Relaxed structures from a DFT study of Al at the Σ11 (113)[1-10] symmetric tilt grain boundary in fcc Ir

They can include metastable forms and reference structures, such as a clean host or a free molecule. Learned potentials proposed many of the starting structures, and made any amorphous part.

A bicrystal and its third vector (AlIr153), relaxed in r2SCAN:
154
Lattice="9.5158 -4.5086 -0.0006 0 9.0173 0.0013 0.0001 0.0038 25.752" pbc="T T T"
Ir 7.478 -2.275 -0.001
Ir 0.681 2.234 -0.001
Ir 3.399 2.234 -0.001
Ir 6.118 2.233 0.001
Ir 2.04 6.743 -0.001
Ir 2.04 0.204 1.291
Ir 4.759 0.206 1.292
Ir 7.479 0.206 1.292
Ir 0.68 4.716 1.292
Ir 3.4 4.716 1.291
Ir 6.117 4.715 1.292
Ir 8.837 4.715 1.292
Ir 6.12 -1.834 2.343
Ir 8.837 -1.836 2.339
Ir 2.04 2.672 2.338
Ir 4.759 2.672 2.34
Ir 7.476 2.674 2.345
Ir 0.68 7.18 2.341
Ir 3.4 7.18 2.34
Ir 0.68 0.621 3.555
Ir 3.4 0.621 3.555
Ir 6.118 0.623 3.556
Ir 8.838 0.622 3.555
Ir 2.04 5.129 3.558
Ir 4.758 5.131 3.555
Ir 7.477 5.131 3.556
Ir 4.759 -1.436 4.693
Ir 7.483 -1.436 4.701
Ir 0.683 3.072 4.691
Ir 3.397 3.072 4.692
Ir 6.112 3.073 4.703
Ir 8.837 3.072 4.694
Ir 2.04 7.581 4.697
Ir 8.84 -3.482 5.857
Ir 2.04 1.027 5.866
Ir 4.756 1.027 5.859
Ir 7.478 1.026 5.862
Ir 0.681 5.534 5.867
Ir 3.399 5.534 5.866
Ir 6.118 5.535 5.862
Ir 3.401 -1.027 7.015
Ir 6.118 -1.025 7.013
Ir 8.83 -1.026 7.005
Ir 2.04 3.486 7.025
Ir 4.766 3.483 7.006
Ir 7.478 3.484 7.014
Ir 0.679 7.99 7.017
Ir 7.482 -3.077 8.187
Ir 0.685 1.444 8.185
Ir 3.395 1.444 8.185
Ir 6.114 1.432 8.188
Ir 8.838 1.439 8.187
Ir 4.758 5.948 8.187
Ir 2.04 5.952 8.201
Ir 2.04 -0.633 9.328
Ir 4.755 -0.609 9.314
Ir 7.479 -0.615 9.317
Ir 0.687 3.891 9.321
Ir 3.393 3.891 9.322
Ir 6.117 3.894 9.319
Ir 8.84 3.9 9.316
Ir 6.116 -2.669 10.538
Ir 8.85 -2.657 10.533
Ir 2.04 1.849 10.544
Ir 7.48 1.84 10.539
Ir 4.746 1.852 10.535
Ir 0.682 6.341 10.548
Ir 3.398 6.341 10.548
Ir 0.678 -0.198 11.588
Ir 3.402 -0.198 11.587
Ir 6.106 -0.197 11.581
Ir 8.829 -0.217 11.578
Al 2.04 4.309 11.61
Ir 4.767 4.291 11.58
Ir 7.49 4.312 11.582
Ir 4.757 -2.24 12.869
Ir 7.476 -2.227 12.875
Ir 0.662 2.296 12.864
Ir 3.418 2.296 12.865
Ir 6.12 2.282 12.877
Ir 8.839 2.269 12.87
Ir 2.04 6.798 12.888
Ir 2.04 4.339 14.13
Ir 0.68 -0.196 14.169
Ir 3.401 -0.196 14.168
Ir 6.113 -0.199 14.164
Ir 8.841 -0.194 14.161
Ir 4.755 4.315 14.162
Ir 7.483 4.31 14.166
Ir 6.12 -2.663 15.212
Ir 8.842 -2.662 15.215
Ir 4.755 1.847 15.216
Ir 7.476 1.845 15.213
Ir 2.04 1.856 15.187
Ir 0.684 6.354 15.212
Ir 3.396 6.354 15.212
Ir 2.04 -0.612 16.43
Ir 4.759 -0.612 16.43
Ir 7.476 -0.611 16.424
Ir 0.678 3.891 16.433
Ir 3.402 3.891 16.434
Ir 6.12 3.898 16.426
Ir 8.838 3.897 16.431
Ir 7.478 -3.062 17.568
Ir 0.683 1.445 17.566
Ir 3.397 1.445 17.566
Ir 6.119 1.447 17.569
Ir 8.838 1.447 17.566
Ir 2.04 5.952 17.567
Ir 4.758 5.956 17.566
Ir 3.4 -1.018 18.735
Ir 6.119 -1.018 18.734
Ir 8.841 -1.016 18.727
Ir 2.04 3.491 18.733
Ir 4.755 3.492 18.728
Ir 7.477 3.491 18.735
Ir 0.68 8 18.737
Ir 8.837 -3.475 19.887
Ir 2.04 1.032 19.889
Ir 4.759 1.033 19.889
Ir 7.478 1.033 19.889
Ir 0.681 5.542 19.891
Ir 3.399 5.542 19.89
Ir 6.118 5.542 19.889
Ir 4.759 -1.43 21.056
Ir 7.479 -1.429 21.053
Ir 0.68 3.079 21.057
Ir 3.4 3.079 21.058
Ir 6.117 3.079 21.054
Ir 8.837 3.078 21.057
Ir 2.04 7.587 21.059
Ir 0.68 0.629 22.196
Ir 3.4 0.629 22.196
Ir 6.118 0.629 22.194
Ir 8.836 0.629 22.196
Ir 2.04 5.138 22.196
Ir 4.76 5.137 22.196
Ir 7.478 5.138 22.195
Ir 6.118 -1.83 23.413
Ir 8.837 -1.829 23.41
Ir 2.04 2.679 23.41
Ir 4.759 2.68 23.412
Ir 7.478 2.679 23.414
Ir 0.681 7.188 23.412
Ir 3.399 7.188 23.411
Ir 2.04 0.214 24.46
Ir 4.759 0.212 24.461
Ir 7.478 0.212 24.462
Ir 0.68 4.721 24.461
Ir 3.4 4.721 24.461
Ir 6.118 4.721 24.462
Ir 8.837 4.72 24.461
Ir 8.838 2.237 25.748
Ir 4.757 6.746 25.748

A bicrystal and its third vector (AlIr65), relaxed in r2SCAN:
66
Lattice="4.0782 -4.5086 -0.0009 4.0782 4.5086 0.0009 -0.0001 0.0051 25.7431" pbc="T T T"
Ir 6.118 2.229 0.003
Ir 2.04 0.209 1.294
Ir 4.758 0.204 1.293
Ir 7.479 0.204 1.293
Ir 3.397 -1.836 2.343
Ir 6.118 -1.836 2.341
Ir 4.761 2.673 2.344
Ir 0.68 0.619 3.557
Ir 3.4 0.619 3.557
Ir 6.118 0.622 3.558
Ir 2.04 -1.434 4.714
Ir 4.76 -1.438 4.69
Ir 3.398 3.071 4.691
Ir 3.4 -3.484 5.862
Ir 2.04 1.028 5.865
Ir 4.758 1.025 5.863
Ir 3.397 -1.027 7.009
Ir 6.118 -1.024 7.018
Ir 4.762 3.482 7.01
Ir 4.764 -3.065 8.19
Ir 3.394 1.444 8.191
Ir 6.118 1.428 8.207
Ir 2.04 -0.622 9.322
Ir 4.769 -0.603 9.315
Ir 7.468 -0.604 9.314
Ir 3.405 -2.653 10.546
Ir 2.04 1.842 10.537
Ir 4.753 1.856 10.547
Ir 0.675 -0.207 11.576
Ir 3.405 -0.207 11.576
Al 6.118 -0.197 11.611
Ir 2.04 -2.217 12.886
Ir 4.744 -2.226 12.855
Ir 3.414 2.283 12.855
Ir 6.118 -0.171 14.131
Ir 0.671 -0.19 14.16
Ir 3.409 -0.189 14.16
Ir 3.398 -2.657 15.205
Ir 2.04 1.858 15.183
Ir 4.76 1.852 15.206
Ir 2.04 -0.605 16.416
Ir 4.757 -0.611 16.43
Ir 7.48 -0.611 16.43
Ir 4.762 -3.06 17.556
Ir 3.397 1.449 17.557
Ir 6.118 1.447 17.56
Ir 3.402 -1.014 18.721
Ir 6.118 -1.014 18.727
Ir 4.756 3.495 18.722
Ir 3.4 -3.471 19.881
Ir 2.04 1.034 19.883
Ir 4.758 1.037 19.882
Ir 2.04 -1.426 21.046
Ir 4.759 -1.428 21.051
Ir 3.399 3.08 21.052
Ir 0.681 0.629 22.188
Ir 3.399 0.629 22.188
Ir 6.118 0.631 22.186
Ir 3.4 -1.827 23.404
Ir 6.118 -1.827 23.401
Ir 4.758 2.682 23.405
Ir 2.04 0.213 24.454
Ir 4.757 0.214 24.453
Ir 7.479 0.214 24.454
Ir 4.76 -2.27 25.74
Ir 3.399 2.238 25.741
